Relaxed structures from a DFT study of interstitial H near the interface of orthorhombic Hf0.5Zr0.5O2(100) on amorphous SiO2

They can include metastable forms and reference structures, such as a clean host or a free molecule. Learned potentials proposed many of the starting structures, and made any amorphous part.

A periodic cell (HHf25O174Si37Zr25, net moment 1 μB), relaxed in r2SCAN:
262
Lattice="11.3069 0 0 0.0483 11.343 0 0 0 25.8547" pbc="T T T"
O 8.65 5.837 0.021
O 11.251 10.143 0.04
O 2.908 6.027 0.136
O 6.729 1.033 0.166
O 4.945 7.649 0.213
O 7.282 8.813 0.243
O 9.304 1.847 0.295
O 2.487 10.914 0.34
O 4.865 4.132 0.4
O 0.171 6.397 0.362
Zr 2.383 1.806 0.933
Zr 9.109 4.06 1.01
Hf 3.566 9.294 1.081
Zr 11.315 8.437 1.164
Hf 5.882 2.763 1.346
Hf 1.425 5.038 1.302
Zr 4.679 5.855 1.304
Zr 6.832 10.665 1.285
Hf 10.466 0.529 1.409
Hf 8.241 7.368 1.406
O 11.011 3.833 1.728
O 8.803 10.71 1.732
O 4.229 1.568 1.757
O 6.607 6.2 1.849
O 1.895 8.338 1.832
O 0.909 1.054 2.437
O 7.664 3.295 2.433
O 5.298 10.042 2.393
O 2.077 3.312 2.473
O 3.088 5.533 2.57
O 8.911 5.571 2.6
O 9.91 7.893 2.55
O 6.461 0.993 2.748
O 4.187 7.842 2.668
O 11.061 10.16 2.65
O 9.775 1.647 3.037
O 5.252 4.07 2.973
O 0.715 6.205 2.997
O 7.488 8.69 2.952
O 2.989 10.667 2.989
Zr 4.574 0.478 3.606
Zr 0.215 2.836 3.591
Zr 7.072 5.106 3.663
Zr 2.444 7.364 3.688
Zr 9.28 9.686 3.704
Hf 7.936 1.797 4.025
Hf 3.447 4.045 4.043
Hf 10.279 6.303 4.046
Hf 5.67 8.569 3.971
Hf 1.238 10.88 3.975
O 3.525 1.981 4.461
O 10.346 4.246 4.513
O 5.815 6.524 4.48
O 1.256 8.807 4.493
O 8.108 11.095 4.515
O 0.505 1.282 5.027
O 5.073 10.327 5.021
O 7.282 3.543 5.077
O 2.777 5.801 5.092
O 9.573 8.092 5.056
O 1.692 3.551 5.247
O 8.477 5.835 5.242
O 6.198 1.284 5.346
O 3.933 8.089 5.264
O 10.727 10.384 5.259
O 9.184 2.009 5.727
O 4.689 4.238 5.721
O 0.205 6.533 5.724
O 6.969 8.802 5.67
O 2.494 11.085 5.684
Zr 2.305 1.798 6.289
Zr 9.104 4.072 6.299
Zr 4.586 6.34 6.288
Zr 0.074 8.634 6.284
Zr 6.862 10.879 6.29
Hf 10.373 0.634 6.611
Hf 8.127 7.422 6.608
Hf 3.656 9.688 6.619
Hf 5.869 2.867 6.678
Hf 1.363 5.124 6.66
O 6.438 6.227 7.115
O 1.93 8.566 7.124
O 4.141 1.733 7.189
O 10.956 3.97 7.168
O 8.691 10.833 7.165
O 0.831 1.127 7.606
O 9.897 7.959 7.648
O 7.629 3.434 7.744
O 3.141 5.66 7.691
O 5.407 10.24 7.663
O 11.041 10.221 7.83
O 8.781 5.697 7.861
O 4.282 7.987 7.867
O 6.534 1.161 7.995
O 1.995 3.393 7.954
O 0.753 6.267 8.349
O 7.513 8.575 8.329
O 9.765 1.756 8.418
O 5.237 3.958 8.43
O 3.063 10.822 8.371
Zr 6.944 5.226 8.929
Zr 2.506 7.438 8.884
Zr 9.217 9.751 8.897
Zr 4.748 0.65 8.976
Zr 0.174 2.896 8.964
Hf 10.213 6.432 9.19
Hf 1.219 10.838 9.153
Hf 5.7 8.716 9.299
Hf 7.935 1.942 9.367
Hf 3.423 4.049 9.359
O 5.697 6.623 9.69
O 1.21 8.778 9.65
O 10.306 4.369 9.829
O 3.529 1.979 9.996
O 8.285 11.289 9.974
O 0.626 1.223 10.124
O 9.607 8.17 10.241
O 2.728 5.837 10.267
O 5.151 10.473 10.271
O 7.299 3.717 10.437
O 8.412 5.995 10.418
O 10.715 10.396 10.372
O 1.601 3.559 10.645
O 3.891 8.219 10.55
O 6.189 1.469 10.651
O 7.026 8.967 10.947
O 11.313 6.564 11.029
O 4.66 4.311 11.065
O 2.264 10.851 11.129
O 9.173 2.224 11.153
Zr 2.181 1.569 11.53
Zr 9.043 4.302 11.514
Zr 4.458 6.42 11.461
Zr 0.145 8.684 11.457
Hf 10.01 0.433 11.679
Zr 6.749 10.977 11.7
Hf 8.245 7.583 11.847
Hf 1.237 5.286 11.868
Hf 5.907 3.064 12.132
O 6.392 6.407 12.167
O 1.841 8.246 12.299
Hf 3.367 9.527 12.315
O 10.869 4.016 12.527
O 0.275 1.503 12.631
O 8.479 11.132 12.604
O 3.01 5.831 12.855
O 9.896 8.215 12.896
O 3.481 1.01 12.979
O 8.785 5.838 13.015
O 10.994 10.357 12.957
O 5.176 10.407 13.111
O 6.095 1.289 13.166
O 4.62 7.777 13.192
O 1.896 3.301 13.286
O 7.452 3.837 13.252
Si 0.282 2.897 13.428
O 7.297 8.326 13.539
O 4.537 3.444 13.6
Si 6.112 7.277 13.58
Si 4.799 0.523 13.805
O 0.797 5.88 13.792
Si 10.345 9.312 14.03
Si 7.812 5.186 14.164
O 2.708 9.889 14.178
Si 2.276 6.148 14.343
Si 3.163 3.532 14.404
O 6.489 6.061 14.631
O 0.311 8.743 14.834
O 11.029 2.715 14.882
O 9.213 9.64 15.139
O 2.886 4.909 15.197
O 2.541 7.469 15.21
Si 1.882 8.956 15.188
O 4.752 0.682 15.432
O 2.852 2.367 15.491
O 8.689 5.004 15.506
O 0.358 0.312 15.974
Si 11.06 1.786 16.204
Si 4.091 1.844 16.385
O 5.052 3.163 16.545
O 9.517 7.382 16.454
O 9.508 1.595 16.613
Si 9.222 8.974 16.632
Si 9.407 5.795 16.736
O 1.798 9.579 16.704
O 10.805 5.037 17.056
Si 0.557 10.52 17.15
O 0.548 2.651 17.316
O 7.491 3.095 17.343
O 7.797 9.18 17.43
O 10.462 9.708 17.403
Si 6.027 3.602 17.76
O 3.659 1.42 17.895
Si 8.698 2.19 17.874
Si 11.089 3.833 18.118
O 6.083 5.182 18.142
O 8.63 5.597 18.125
O 0.821 0.024 18.499
O 8.076 0.958 18.699
O 9.741 3.119 18.712
Si 7.092 8.945 18.9
Si 7.321 5.832 19.005
O 5.538 2.783 19.065
O 5.482 9.124 19.192
O 0.687 4.358 19.322
O 7.294 7.404 19.296
Si 4.23 1.881 19.362
O 1.283 6.947 19.66
O 7.836 9.961 19.916
Si 8.459 0.081 19.996
Si 0.33 10.991 19.977
O 0.555 9.411 20.068
O 10.086 11.305 20.114
O 4.692 0.572 20.164
Si 1.185 5.479 20.339
O 3.262 2.693 20.4
O 7.444 5.074 20.42
O 3.095 8.774 20.394
Si 1.562 8.276 20.551
Si 4.7 8.843 20.608
O 2.665 5.16 20.876
O 1.024 0.47 21.135
O 7.966 0.883 21.282
O 5.074 4.339 21.261
O 5.204 7.48 21.335
Si 3.541 3.942 21.435
O 0.209 5.553 21.637
Si 4.683 0.204 21.746
Si 6.584 4.622 21.708
O 5.057 9.974 21.72
O 1.098 7.973 22.08
O 7.251 3.274 22.274
O 3.267 0.48 22.416
Si 7.245 1.678 22.449
Si 1.687 0.677 22.58
O 5.744 1.097 22.575
O 6.504 5.791 22.831
Si 0.463 6.66 22.801
Si 5.469 7.042 22.875
O 3.268 3.745 23.025
O 1.344 2.141 23.189
O 4.082 6.702 23.621
O 10.403 6.811 23.641
O 6.179 8.229 23.739
O 1.236 10.898 23.652
O 8.097 1.396 23.798
O 1.597 6.229 23.853
Si 2.434 2.924 24.155
Si 2.824 6.955 24.638
H 11.146 4.136 24.833
O 3.292 1.838 24.972
O 10.282 4.544 24.99
Si 10.123 6.33 25.184
O 2.62 8.473 25.152
Si 5.896 8.672 25.249
Si 1.156 11.016 25.247
Si 7.922 1.886 25.302
O 1.731 3.647 25.491
O 5.218 10.093 25.636
O 7.401 3.372 25.672
O 0.571 1.14 25.757
O 9.718 7.906 25.82

A periodic cell (HHf25O174Si37Zr25, net moment 1 μB), relaxed in r2SCAN:
262
Lattice="11.3069 0 0 0.0483 11.343 0 0 0 25.8547" pbc="T T T"
O 2.894 5.971 0.117
O 9.707 7.971 0.081
O 11.238 10.197 0.106
O 6.843 1.003 0.196
O 4.959 7.626 0.218
O 7.292 8.804 0.236
O 4.939 4.082 0.344
O 0.384 6.775 0.285
O 2.47 10.927 0.38
Zr 2.436 1.826 0.959
Zr 9.121 4.189 0.95
Hf 1.115 4.98 0.963
Hf 3.584 9.279 1.059
Zr 4.649 5.788 1.272
Zr 11.298 8.526 1.274
Zr 6.861 10.595 1.337
Hf 5.931 2.761 1.375
Hf 10.52 0.514 1.538
Hf 8.206 7.362 1.466
O 4.259 1.601 1.77
O 10.941 3.639 1.771
O 6.601 6.156 1.793
O 8.841 10.763 1.768
O 1.897 8.447 1.879
O 7.705 3.304 2.413
O 2.031 3.397 2.441
O 5.266 10.094 2.403
O 0.971 1.061 2.473
O 9.01 5.544 2.505
O 3.164 5.58 2.622
O 9.872 7.941 2.633
O 4.186 7.894 2.655
O 11.056 10.218 2.742
O 6.486 1.008 2.759
O 5.263 4.047 2.946
O 0.675 6.175 2.902
O 7.438 8.862 2.886
O 9.783 1.631 3.068
O 3.014 10.731 3.056
Zr 4.603 0.512 3.634
Zr 0.263 2.865 3.615
Zr 7.098 5.18 3.63
Zr 2.441 7.334 3.624
Zr 9.26 9.714 3.771
Hf 7.937 1.848 4.033
Hf 3.443 4.088 4.01
Hf 10.283 6.322 4.037
Hf 5.648 8.594 3.977
Hf 1.289 10.882 4.03
O 3.5 2 4.452
O 10.357 4.243 4.503
O 5.789 6.555 4.487
O 1.253 8.798 4.508
O 8.116 11.144 4.553
O 0.514 1.298 5.033
O 5.082 10.351 5.045
O 7.309 3.577 5.086
O 2.765 5.824 5.113
O 9.57 8.115 5.095
O 1.689 3.572 5.23
O 6.189 1.315 5.341
O 8.523 5.828 5.257
O 3.929 8.112 5.263
O 10.73 10.393 5.303
O 9.192 2.028 5.747
O 4.687 4.259 5.711
O 0.202 6.537 5.711
O 6.997 8.83 5.652
O 2.492 11.101 5.741
Zr 2.322 1.831 6.297
Zr 9.117 4.086 6.314
Zr 4.59 6.36 6.275
Zr 0.088 8.639 6.294
Zr 6.868 10.913 6.303
Hf 10.379 0.651 6.626
Hf 8.136 7.436 6.605
Hf 3.67 9.696 6.633
Hf 5.878 2.907 6.665
Hf 1.378 5.151 6.659
O 6.445 6.239 7.112
O 1.942 8.582 7.143
O 4.154 1.751 7.187
O 10.971 3.991 7.168
O 8.694 10.852 7.187
O 0.842 1.146 7.608
O 7.642 3.45 7.743
O 3.154 5.675 7.702
O 9.905 7.969 7.662
O 5.423 10.252 7.673
O 11.049 10.234 7.849
O 2.013 3.409 7.941
O 8.791 5.708 7.865
O 4.296 8.001 7.873
O 6.547 1.178 7.988
O 0.763 6.288 8.345
O 7.522 8.582 8.33
O 9.778 1.775 8.43
O 5.25 3.974 8.428
O 3.082 10.833 8.394
Zr 6.954 5.245 8.928
Zr 2.521 7.454 8.891
Zr 9.229 9.761 8.905
Zr 4.763 0.667 8.976
Zr 0.192 2.911 8.962
Hf 10.223 6.448 9.194
Hf 1.232 10.847 9.158
Hf 5.713 8.731 9.304
Hf 7.945 1.956 9.367
Hf 3.436 4.071 9.355
O 5.705 6.636 9.695
O 1.221 8.789 9.662
O 10.315 4.381 9.826
O 3.541 1.997 9.995
O 8.296 11.303 9.985
O 0.643 1.236 10.122
O 2.74 5.854 10.274
O 9.617 8.183 10.251
O 5.171 10.491 10.271
O 7.309 3.731 10.432
O 8.421 6.008 10.42
O 10.726 10.409 10.382
O 6.199 1.485 10.648
O 1.608 3.577 10.628
O 3.904 8.236 10.563
O 11.326 6.577 11.028
O 7.038 8.978 10.952
O 4.669 4.325 11.064
O 2.269 10.859 11.14
O 9.178 2.236 11.159
Zr 2.194 1.581 11.522
Zr 9.055 4.313 11.511
Zr 4.47 6.436 11.468
Zr 0.154 8.698 11.463
Hf 10.013 0.444 11.686
Zr 6.759 10.989 11.7
Hf 1.251 5.301 11.865
Hf 8.255 7.591 11.852
Hf 5.919 3.075 12.125
O 6.402 6.413 12.174
O 1.847 8.256 12.313
Hf 3.369 9.538 12.332
O 10.884 4.029 12.518
O 0.286 1.514 12.629
O 8.486 11.141 12.613
O 3.021 5.847 12.858
O 9.909 8.219 12.899
O 3.49 1.017 12.974
O 8.798 5.844 13.015
O 10.997 10.368 12.967
O 5.185 10.414 13.112
O 6.102 1.299 13.162
O 7.464 3.842 13.246
O 4.632 7.782 13.207
O 1.919 3.32 13.254
Si 0.306 2.913 13.413
O 7.308 8.331 13.545
O 4.553 3.456 13.598
Si 6.125 7.28 13.589
Si 4.807 0.531 13.799
O 0.805 5.888 13.791
Si 10.349 9.316 14.034
Si 7.827 5.186 14.162
O 2.714 9.896 14.198
Si 2.282 6.16 14.346
Si 3.173 3.546 14.388
O 6.51 6.064 14.638
O 0.312 8.752 14.844
O 11.1 2.747 14.884
O 9.206 9.626 15.136
O 2.893 4.915 15.193
O 2.54 7.476 15.224
Si 1.882 8.964 15.206
O 4.75 0.686 15.426
O 2.843 2.371 15.461
O 8.709 4.986 15.498
O 0.358 0.311 15.975
Si 11.084 1.797 16.186
Si 4.069 1.843 16.368
O 9.513 1.635 16.531
O 9.522 7.363 16.459
O 5.027 3.159 16.55
Si 9.209 8.954 16.625
Si 9.415 5.775 16.736
O 1.782 9.584 16.725
O 10.808 5.019 17.079
Si 0.532 10.521 17.155
O 0.552 2.636 17.332
O 7.47 3.054 17.328
O 7.774 9.143 17.409
O 10.436 9.704 17.399
Si 8.697 2.156 17.816
Si 6.014 3.563 17.765
O 3.614 1.414 17.869
Si 11.072 3.803 18.135
O 8.617 5.562 18.11
O 6.071 5.138 18.161
O 0.749 0.032 18.512
O 8.13 0.863 18.586
O 9.717 3.073 18.695
Si 7.056 8.903 18.871
Si 7.318 5.799 19.001
O 5.536 2.711 19.057
O 5.442 9.05 19.151
Si 4.2 1.841 19.337
O 7.291 7.372 19.283
O 0.632 4.308 19.373
O 1.255 6.889 19.678
Si 8.425 0.041 19.937
O 7.764 9.94 19.89
O 0.561 9.371 20.019
Si 0.283 10.944 19.984
O 4.612 0.499 20.111
O 10.034 11.208 20.172
O 3.265 2.665 20.392
O 7.457 5.053 20.42
Si 1.132 5.434 20.383
O 3.078 8.708 20.394
Si 1.538 8.231 20.548
Si 4.684 8.78 20.583
O 2.601 5.102 20.937
O 7.882 0.933 21.145
O 0.961 0.417 21.157
O 5.053 4.376 21.202
O 5.205 7.436 21.327
Si 3.544 3.91 21.429
Si 4.634 0.139 21.692
Si 6.558 4.628 21.689
O 0.15 5.545 21.671
O 5.061 9.925 21.675
O 1.051 7.968 22.075
Si 7.167 1.667 22.35
O 7.183 3.265 22.269
O 3.225 0.366 22.39
O 5.678 1.076 22.497
Si 1.659 0.618 22.583
O 6.502 5.775 22.828
Si 0.443 6.654 22.827
Si 5.469 7.027 22.877
O 3.348 3.652 23.023
O 1.367 2.101 23.175
O 4.091 6.673 23.623
O 8.035 1.346 23.69
O 10.401 6.825 23.692
O 6.171 8.226 23.731
O 1.189 10.886 23.694
O 1.619 6.225 23.829
Si 2.497 2.832 24.135
Si 2.836 6.939 24.645
O 3.307 1.716 24.957
O 2.69 8.469 25.149
Si 7.894 1.847 25.186
H 10.258 1.794 25.262
Si 10.195 6.464 25.274
Si 5.903 8.654 25.25
Si 1.148 11.04 25.288
O 1.856 3.557 25.492
O 10.691 4.81 25.511
O 7.521 3.34 25.629
O 5.241 10.084 25.648
O 0.552 1.181 25.773
O 9.453 1.743 25.836
O 8.634 5.915 25.779

A periodic cell (HHf25O174Si37Zr25, charge -1), relaxed in r2SCAN:
262
Lattice="11.3069 0 0 0.0483 11.343 0 0 0 25.8547" pbc="T T T"
O 9.7 8.022 0.007
O 6.765 1.209 0.141
O 11.15 10.312 0.06
O 2.875 6.028 0.169
O 4.957 7.665 0.237
O 0.37 6.822 0.31
O 7.268 8.884 0.277
O 9.214 1.867 0.425
O 2.419 10.931 0.365
O 4.774 4.075 0.462
Zr 2.438 1.867 0.949
Zr 9.114 4.129 0.919
Hf 1.101 4.997 0.954
Hf 3.578 9.336 1.057
Zr 11.309 8.638 1.196
Zr 6.843 10.85 1.155
Zr 4.654 5.825 1.29
Hf 5.97 2.778 1.351
Hf 8.238 7.424 1.398
Hf 10.431 0.645 1.451
O 4.256 1.556 1.753
O 10.927 3.691 1.835
O 6.609 6.188 1.836
O 8.775 10.724 1.769
O 1.882 8.465 1.875
O 2.051 3.441 2.439
O 5.387 10.124 2.364
O 0.956 1.113 2.468
O 7.728 3.354 2.491
O 8.919 5.635 2.576
O 9.94 7.944 2.557
O 6.499 1.073 2.745
O 3.229 5.622 2.679
O 4.179 7.966 2.662
O 11.041 10.255 2.702
O 0.717 6.14 2.934
O 5.308 4.06 3.035
O 7.525 8.577 3.042
O 3.029 10.717 3.023
O 9.811 1.619 3.168
Zr 4.614 0.523 3.591
Zr 0.278 2.875 3.614
Zr 7.079 5.141 3.642
Zr 2.447 7.362 3.616
Zr 9.261 9.713 3.715
Hf 5.676 8.62 3.942
Hf 7.961 1.851 4.032
Hf 3.454 4.102 4.017
Hf 10.318 6.323 4.006
Hf 1.266 10.911 3.973
O 3.506 2.002 4.449
O 10.343 4.261 4.525
O 5.818 6.552 4.474
O 1.253 8.815 4.5
O 8.09 11.118 4.532
O 0.527 1.305 5.045
O 5.084 10.363 5.023
O 7.304 3.593 5.095
O 2.767 5.842 5.133
O 9.591 8.114 5.066
O 1.695 3.58 5.239
O 8.484 5.859 5.223
O 6.197 1.327 5.345
O 3.952 8.113 5.263
O 10.724 10.409 5.279
O 4.685 4.271 5.74
O 0.197 6.541 5.725
O 6.966 8.836 5.699
O 2.488 11.101 5.718
O 9.174 2.043 5.787
Zr 2.327 1.825 6.281
Zr 9.123 4.114 6.302
Zr 4.593 6.375 6.274
Zr 0.089 8.655 6.266
Zr 6.867 10.917 6.287
Hf 10.386 0.657 6.609
Hf 8.139 7.454 6.588
Hf 3.67 9.704 6.605
Hf 5.88 2.908 6.668
Hf 1.384 5.159 6.657
O 6.447 6.253 7.116
O 1.944 8.582 7.135
O 4.157 1.757 7.19
O 10.968 3.997 7.175
O 8.695 10.859 7.183
O 0.842 1.155 7.607
O 7.644 3.462 7.747
O 3.162 5.684 7.711
O 9.905 7.985 7.654
O 5.416 10.264 7.665
O 11.054 10.243 7.836
O 2.014 3.416 7.946
O 8.798 5.719 7.852
O 4.297 8.009 7.872
O 6.549 1.186 7.996
O 7.529 8.589 8.346
O 9.783 1.772 8.447
O 5.255 3.979 8.44
O 0.767 6.291 8.354
O 3.078 10.841 8.385
Zr 6.955 5.254 8.919
Zr 2.52 7.465 8.882
Zr 9.234 9.771 8.891
Zr 4.759 0.672 8.966
Zr 0.192 2.916 8.956
Hf 1.232 10.856 9.146
Hf 10.224 6.459 9.185
Hf 3.435 4.082 9.349
Hf 5.715 8.739 9.293
Hf 7.948 1.963 9.361
O 5.703 6.643 9.697
O 1.218 8.797 9.661
O 10.314 4.389 9.829
O 3.544 2.003 9.998
O 8.3 11.308 9.995
O 0.654 1.242 10.117
O 9.616 8.192 10.249
O 2.737 5.863 10.275
O 5.174 10.496 10.264
O 7.308 3.738 10.434
O 8.42 6.016 10.415
O 10.727 10.419 10.378
O 1.607 3.583 10.634
O 3.901 8.245 10.566
O 6.2 1.491 10.651
O 11.322 6.584 11.029
O 7.028 8.98 10.964
O 4.665 4.332 11.068
O 2.272 10.863 11.139
O 9.174 2.242 11.167
Zr 2.193 1.588 11.516
Zr 9.055 4.318 11.507
Zr 4.468 6.442 11.464
Zr 0.148 8.705 11.457
Hf 9.997 0.445 11.683
Zr 6.754 10.995 11.696
Hf 8.25 7.594 11.847
Hf 1.246 5.305 11.862
Hf 5.916 3.079 12.115
O 6.401 6.41 12.175
O 1.839 8.263 12.316
Hf 3.363 9.542 12.326
O 10.879 4.031 12.525
O 0.281 1.514 12.62
O 8.476 11.146 12.623
O 3.015 5.852 12.856
O 9.906 8.213 12.896
O 3.48 1.023 12.978
O 8.794 5.842 13.021
O 10.98 10.367 12.972
O 5.176 10.418 13.109
O 6.093 1.303 13.163
O 7.459 3.839 13.245
O 4.632 7.779 13.211
O 1.909 3.321 13.263
Si 0.297 2.907 13.413
O 7.308 8.326 13.548
O 4.551 3.463 13.597
Si 6.125 7.276 13.589
Si 4.798 0.535 13.798
O 0.802 5.892 13.792
Si 10.341 9.307 14.035
Si 7.823 5.178 14.164
O 2.71 9.899 14.201
Si 2.279 6.165 14.342
Si 3.171 3.553 14.384
O 6.509 6.061 14.64
O 0.309 8.751 14.845
O 11.071 2.719 14.877
O 9.196 9.586 15.146
O 2.894 4.923 15.191
O 2.537 7.479 15.224
Si 1.878 8.968 15.207
O 4.74 0.684 15.426
O 2.847 2.384 15.461
O 8.695 4.956 15.505
O 0.339 0.284 15.962
Si 11.074 1.774 16.184
Si 4.062 1.841 16.371
O 9.521 7.317 16.473
O 9.513 1.603 16.562
O 5.044 3.134 16.584
Si 9.205 8.908 16.633
O 1.774 9.581 16.73
Si 9.404 5.73 16.752
O 10.803 4.981 17.086
Si 0.51 10.505 17.156
O 0.562 2.614 17.314
O 7.483 2.998 17.389
O 7.773 9.08 17.425
O 10.431 9.663 17.401
Si 6.022 3.491 17.823
O 3.565 1.41 17.855
Si 8.72 2.108 17.871
Si 11.093 3.771 18.142
O 8.613 5.498 18.126
O 6.079 5.057 18.256
O 0.688 0.042 18.501
O 8.173 0.818 18.653
O 9.753 3.032 18.725
Si 7.069 8.829 18.894
O 5.535 2.589 19.076
Si 7.344 5.727 19.065
O 5.455 8.953 19.167
Si 4.159 1.774 19.339
O 7.331 7.306 19.319
O 0.671 4.28 19.365
O 1.254 6.86 19.682
O 7.755 9.879 19.907
O 0.666 9.378 19.998
Si 0.288 10.93 19.99
Si 8.476 11.315 20.003
O 4.467 0.379 20.061
O 10.032 11.084 20.222
O 3.275 2.63 20.412
Si 1.173 5.4 20.385
O 3.121 8.602 20.435
O 7.514 4.994 20.489
Si 1.564 8.193 20.557
Si 4.721 8.705 20.617
O 2.66 5.085 20.901
O 0.941 0.462 21.131
O 7.88 0.833 21.22
O 5.103 4.321 21.193
Si 3.586 3.887 21.43
O 5.267 7.382 21.376
Si 4.572 0.077 21.657
Si 6.596 4.54 21.746
O 0.211 5.492 21.687
O 5.084 9.883 21.674
O 1.027 7.945 22.068
O 7.191 3.165 22.316
O 3.173 0.252 22.385
O 5.581 1.095 22.375
Si 7.127 1.554 22.427
Si 1.632 0.639 22.57
Si 0.46 6.621 22.835
O 6.506 5.692 22.886
Si 5.508 6.973 22.932
O 3.382 3.678 23.027
O 1.404 2.144 23.12
O 4.114 6.666 23.672
O 10.412 6.78 23.687
O 1.115 10.95 23.69
O 7.806 1.116 23.81
O 1.642 6.238 23.846
O 6.224 8.172 23.775
Si 2.501 2.858 24.124
H 9.017 3.042 24.304
Si 2.845 6.963 24.676
O 3.282 1.719 24.94
Si 8.071 2.146 25.079
O 2.685 8.496 25.151
Si 10.21 6.478 25.285
Si 5.902 8.684 25.264
Si 1.097 11.141 25.281
O 1.875 3.608 25.47
O 10.718 4.839 25.555
O 5.207 10.117 25.579
O 0.571 1.269 25.803
O 7.332 3.501 25.779
O 8.66 5.932 25.807
